Relaxed structures: R-3 MgTiO3(0001) on P-3m1 MgBr2(0001)

4 cells of MgTiO3(0001) on 7 of MgBr2(0001), with [2-1-10] along [5-4-10]; the film is strained by +0.3% and +0.3% in the plane and −0.1% along its normal. The learned potential PET-MAD placed the film on the substrate, for up to three pairs of terminations. DFT then relaxed up to 6 Å on each side of the interface, with the rest of the substrate held and the rest of the film rigid, and the same atoms of each slab alone.

The interface (42 Br, 53 Mg, 96 O and 32 Ti atoms), relaxed in r2SCAN+rVV10:
223
Lattice="-1.9118 9.9341 0 -7.6472 -6.6227 0 0 0 48" pbc="T T F"
Br -7.645 -2.206 6.521
Br -3.822 -2.206 6.521
Br -5.733 1.105 6.521
Br -1.91 1.105 6.521
Br -7.645 4.416 6.521
Br -3.822 4.416 6.521
Br -1.91 7.728 6.521
Mg -5.735 -3.309 8.024
Mg -7.647 0.002 8.024
Mg -3.823 0.002 8.024
Mg 0 0.002 8.024
Mg -5.735 3.314 8.024
Mg -1.912 3.314 8.024
Mg -3.823 6.625 8.024
Br -7.645 -4.414 9.519
Br -5.733 -1.102 9.519
Br -1.909 -1.103 9.519
Br -7.645 2.209 9.519
Br -3.821 2.209 9.519
Br -5.733 5.52 9.519
Br -1.909 5.52 9.519
Br -7.647 -2.208 12.779
Br -3.824 -2.208 12.779
Br -5.735 1.104 12.779
Br -1.912 1.104 12.779
Br -7.647 4.415 12.779
Br -3.824 4.415 12.779
Br -1.912 7.727 12.779
Mg -5.735 -3.311 14.276
Mg -7.647 0 14.276
Mg -3.824 0 14.276
Mg 0 0 14.276
Mg -5.735 3.311 14.276
Mg -1.912 3.311 14.276
Mg -3.824 6.623 14.276
Br -7.647 -4.415 15.773
Br -5.735 -1.104 15.773
Br -1.912 -1.104 15.773
Br -7.647 2.208 15.773
Br -3.824 2.208 15.773
Br -5.735 5.519 15.773
Br -1.912 5.519 15.773
Br -3.879 -2.176 19.019
Br -5.804 1.133 19.032
Br -1.939 1.152 18.994
Br -7.736 4.437 19.04
Br -3.916 4.456 19.009
Br -2.001 7.746 18.991
Br -7.672 -2.161 19.053
Mg -5.749 -3.309 20.509
Mg -0.075 -0.027 20.532
Mg -7.767 0.077 20.524
Mg -3.829 0.061 20.471
Mg -2.012 3.383 20.471
Mg -5.818 3.333 20.555
Mg -3.892 6.648 20.559
Br -7.758 -4.362 22.015
Br -5.764 -1.053 22.001
Br -1.986 -1.063 22.021
Br -7.73 2.228 22.033
Br -3.873 2.236 22.004
Br -5.81 5.538 22.027
Br -1.975 5.549 22.021
Mg -5.08 -0.764 24.618
Mg -1.216 2.545 24.591
O -4.531 -3.899 25.141
O -3.331 -1.284 25.139
O -0.692 -0.587 25.117
O -8.038 0.306 25.109
O -5.431 1.03 25.133
O -2.571 1.311 25.118
O -7.386 2.963 25.142
O -4.221 3.628 25.114
O -1.607 4.321 25.143
O -3.573 6.27 25.12
O -7.141 -4.598 25.188
O -6.41 -2.018 25.15
Mg -6.002 4.212 25.625
Mg -2.18 7.516 25.613
Ti -7.904 -1.324 25.942
Ti -4.07 1.992 25.931
Ti -8.898 3.662 25.903
Ti -5.08 6.982 25.885
Ti -6.011 -3.495 26.446
Ti -2.182 -0.181 26.412
Ti -6.96 1.422 26.36
Ti -3.144 4.734 26.358
O -8.596 2.037 27.223
O -5.638 2.539 27.234
O -4.773 5.353 27.222
O -1.822 5.856 27.228
O -3.831 8.014 27.238
O -4.63 -2.528 27.343
O -6.794 -0.211 27.331
O -3.709 0.503 27.332
O -0.815 0.771 27.339
O -2.975 3.1 27.329
O -7.655 4.697 27.267
O -7.539 -2.807 27.357
Mg -5.052 -0.752 28.238
Mg -1.234 2.556 28.237
Mg -6.007 4.206 28.361
Mg -2.187 7.52 28.356
Mg -7.908 -1.306 28.811
Mg -4.085 2.006 28.804
Mg -8.885 3.659 28.787
Mg -5.063 6.969 28.78
O -7.389 -4.492 29.74
O -6.164 -1.831 29.739
O -3.565 -1.18 29.74
O -8.345 0.475 29.74
O -5.429 0.745 29.74
O -2.34 1.48 29.739
O -7.12 3.136 29.739
O -4.521 3.787 29.74
O -1.605 4.056 29.74
O -6.385 5.712 29.74
O -3.296 6.447 29.739
O -2.561 9.023 29.74
Ti -6.008 -3.515 30.541
Ti -2.185 -0.203 30.541
Ti -6.964 1.452 30.541
Ti -3.141 4.764 30.541
Ti -5.053 -0.755 31.154
Ti -1.229 2.556 31.154
Ti -6.009 4.212 31.154
Ti -2.185 7.523 31.154
O -7.496 -3.09 31.956
O -4.898 -2.438 31.956
O -6.589 -0.048 31.956
O -3.673 0.221 31.956
O -1.074 0.873 31.956
O -8.452 1.877 31.956
O -5.854 2.529 31.956
O -2.765 3.263 31.956
O -7.545 4.919 31.956
O -4.629 5.188 31.956
O -2.03 5.84 31.956
O -3.721 8.23 31.956
Mg -7.921 -1.308 32.849
Mg -4.097 2.004 32.849
Mg -8.877 3.66 32.849
Mg -5.053 6.971 32.849
Mg -6.009 -3.515 33.444
Mg -2.185 -0.204 33.444
Mg -6.965 1.452 33.444
Mg -3.141 4.763 33.444
O -7.341 -4.774 34.338
O -6.433 -1.732 34.338
O -3.517 -1.463 34.338
O -8.297 0.193 34.338
O -5.208 0.928 34.337
O -2.609 1.579 34.338
O -7.389 3.235 34.338
O -4.473 3.504 34.338
O -1.384 4.239 34.337
O -6.164 5.895 34.337
O -3.565 6.546 34.338
O -2.34 9.207 34.337
Ti -5.053 -0.755 35.139
Ti -1.229 2.556 35.139
Ti -6.008 4.212 35.139
Ti -2.185 7.523 35.139
Ti -7.92 -1.307 35.752
Ti -4.097 2.004 35.752
Ti -8.876 3.66 35.752
Ti -5.053 6.972 35.752
O -7.766 -2.99 36.554
O -4.677 -2.256 36.554
O -6.54 -0.331 36.554
O -3.942 0.321 36.554
O -0.853 1.055 36.554
O -8.722 1.977 36.554
O -5.633 2.711 36.554
O -2.717 2.98 36.554
O -7.496 4.636 36.554
O -4.898 5.288 36.554
O -1.809 6.022 36.554
O -3.673 7.947 36.554
Mg -6.01 -3.515 37.474
Mg -2.187 -0.203 37.474
Mg -6.966 1.452 37.474
Mg -3.143 4.764 37.474
Mg -5.054 -0.755 38.018
Mg -1.231 2.556 38.018
Mg -6.01 4.212 38.018
Mg -2.187 7.523 38.018
O -7.149 -4.601 38.968
O -6.381 -1.985 38.967
O -3.325 -1.289 38.968
O -8.105 0.366 38.968
O -5.455 1.007 38.967
O -2.557 1.327 38.967
O -7.337 2.982 38.967
O -4.281 3.678 38.968
O -1.631 4.319 38.967
O -6.411 5.974 38.967
O -3.513 6.294 38.967
O -2.587 9.286 38.967
Ti -7.923 -1.309 39.828
Ti -4.099 2.002 39.828
Ti -8.879 3.658 39.828
Ti -5.055 6.969 39.828
Ti -6.011 -3.517 40.341
Ti -2.188 -0.205 40.341
Ti -6.967 1.45 40.341
Ti -3.144 4.762 40.341
O -7.498 -2.808 41.158
O -4.654 -2.582 41.157
O -6.835 -0.19 41.159
O -3.675 0.503 41.158
O -0.831 0.73 41.157
O -8.454 2.159 41.158
O -5.61 2.385 41.157
O -3.011 3.121 41.159
O -7.791 4.777 41.159
O -4.63 5.47 41.158
O -1.787 5.697 41.157
O -3.967 8.088 41.159
Mg -5.054 -0.757 41.477
Mg -1.231 2.554 41.477
Mg -6.01 4.21 41.477
Mg -2.187 7.521 41.477

The strained slab of R-3 MgTiO3(0001) alone (32 Mg, 96 O and 32 Ti atoms), relaxed in r2SCAN+rVV10:
160
Lattice="-1.9118 9.9341 0 -7.6472 -6.6227 0 0 0 30.24" pbc="T T F"
Mg -5.069 -0.744 6.836
Mg -1.245 2.568 6.837
Mg -6.025 4.223 6.838
Mg -2.201 7.534 6.837
O -7.113 -4.623 7.104
O -4.511 -3.886 7.104
O -6.45 -2.002 7.104
O -3.289 -1.312 7.104
O -0.687 -0.575 7.105
O -8.069 0.344 7.104
O -5.467 1.081 7.104
O -2.626 1.31 7.105
O -7.406 2.966 7.105
O -4.245 3.655 7.104
O -1.644 4.393 7.104
O -3.583 6.277 7.104
Ti -7.936 -1.296 7.929
Ti -4.113 2.015 7.929
Ti -8.893 3.671 7.929
Ti -5.069 6.982 7.929
Ti -6.024 -3.504 8.423
Ti -2.201 -0.192 8.423
Ti -6.981 1.464 8.423
Ti -3.157 4.775 8.423
O -7.567 -2.826 9.297
O -4.667 -2.507 9.297
O -6.796 -0.211 9.297
O -3.743 0.485 9.297
O -0.843 0.804 9.297
O -8.522 2.141 9.297
O -5.623 2.46 9.297
O -2.973 3.101 9.297
O -7.752 4.756 9.296
O -4.699 5.452 9.297
O -1.799 5.771 9.297
O -3.929 8.068 9.297
Mg -5.069 -0.744 10.248
Mg -1.245 2.567 10.248
Mg -6.024 4.223 10.248
Mg -2.201 7.534 10.248
Mg -7.936 -1.296 10.8
Mg -4.112 2.015 10.801
Mg -8.892 3.671 10.8
Mg -5.069 6.982 10.8
O -7.405 -4.48 11.715
O -6.179 -1.82 11.714
O -3.581 -1.169 11.715
O -8.361 0.487 11.715
O -5.445 0.756 11.715
O -2.356 1.491 11.714
O -7.135 3.147 11.714
O -4.537 3.798 11.715
O -1.621 4.067 11.715
O -6.401 5.723 11.715
O -3.312 6.458 11.714
O -2.577 9.034 11.715
Ti -6.024 -3.503 12.516
Ti -2.201 -0.192 12.516
Ti -6.98 1.464 12.516
Ti -3.156 4.775 12.516
Ti -5.069 -0.744 13.129
Ti -1.245 2.567 13.129
Ti -6.024 4.223 13.129
Ti -2.201 7.535 13.129
O -7.512 -3.079 13.93
O -4.914 -2.427 13.93
O -6.604 -0.037 13.931
O -3.688 0.232 13.93
O -1.09 0.884 13.93
O -8.468 1.888 13.93
O -5.87 2.54 13.93
O -2.781 3.274 13.931
O -7.56 4.93 13.931
O -4.644 5.199 13.93
O -2.046 5.851 13.93
O -3.737 8.241 13.931
Mg -7.937 -1.296 14.824
Mg -4.113 2.015 14.824
Mg -8.892 3.671 14.824
Mg -5.069 6.982 14.824
Mg -6.024 -3.504 15.419
Mg -2.201 -0.192 15.419
Mg -6.98 1.463 15.419
Mg -3.157 4.775 15.419
O -7.357 -4.763 16.313
O -6.449 -1.721 16.313
O -3.533 -1.452 16.313
O -8.312 0.204 16.313
O -5.223 0.939 16.312
O -2.625 1.59 16.313
O -7.405 3.246 16.313
O -4.489 3.515 16.313
O -1.4 4.251 16.312
O -6.179 5.906 16.312
O -3.581 6.557 16.313
O -2.356 9.218 16.312
Ti -5.068 -0.744 17.114
Ti -1.245 2.567 17.114
Ti -6.024 4.223 17.114
Ti -2.2 7.534 17.114
Ti -7.936 -1.296 17.727
Ti -4.113 2.016 17.727
Ti -8.892 3.671 17.727
Ti -5.069 6.983 17.727
O -7.781 -2.979 18.529
O -4.693 -2.245 18.529
O -6.556 -0.32 18.529
O -3.958 0.332 18.529
O -0.869 1.067 18.529
O -8.737 1.988 18.529
O -5.649 2.722 18.529
O -2.732 2.992 18.529
O -7.512 4.647 18.529
O -4.914 5.299 18.529
O -1.825 6.034 18.529
O -3.688 7.959 18.529
Mg -6.026 -3.504 19.448
Mg -2.202 -0.192 19.448
Mg -6.982 1.463 19.448
Mg -3.158 4.775 19.448
Mg -5.07 -0.744 19.993
Mg -1.246 2.567 19.993
Mg -6.026 4.223 19.993
Mg -2.202 7.534 19.993
O -7.165 -4.589 20.942
O -6.396 -1.973 20.942
O -3.341 -1.278 20.942
O -8.12 0.378 20.942
O -5.471 1.018 20.942
O -2.573 1.338 20.942
O -7.352 2.994 20.942
O -4.297 3.689 20.942
O -1.647 4.33 20.942
O -6.427 5.986 20.942
O -3.529 6.305 20.942
O -2.603 9.297 20.942
Ti -7.938 -1.298 21.803
Ti -4.115 2.014 21.803
Ti -8.894 3.669 21.803
Ti -5.071 6.981 21.803
Ti -6.027 -3.505 22.316
Ti -2.204 -0.194 22.316
Ti -6.983 1.462 22.316
Ti -3.159 4.773 22.316
O -7.514 -2.797 23.133
O -4.67 -2.571 23.132
O -6.85 -0.179 23.134
O -3.69 0.515 23.133
O -0.847 0.741 23.132
O -8.47 2.17 23.133
O -5.626 2.397 23.132
O -3.027 3.132 23.134
O -7.806 4.788 23.134
O -4.646 5.482 23.133
O -1.802 5.708 23.132
O -3.983 8.099 23.134
Mg -5.07 -0.746 23.452
Mg -1.246 2.565 23.452
Mg -6.026 4.221 23.452
Mg -2.202 7.532 23.452
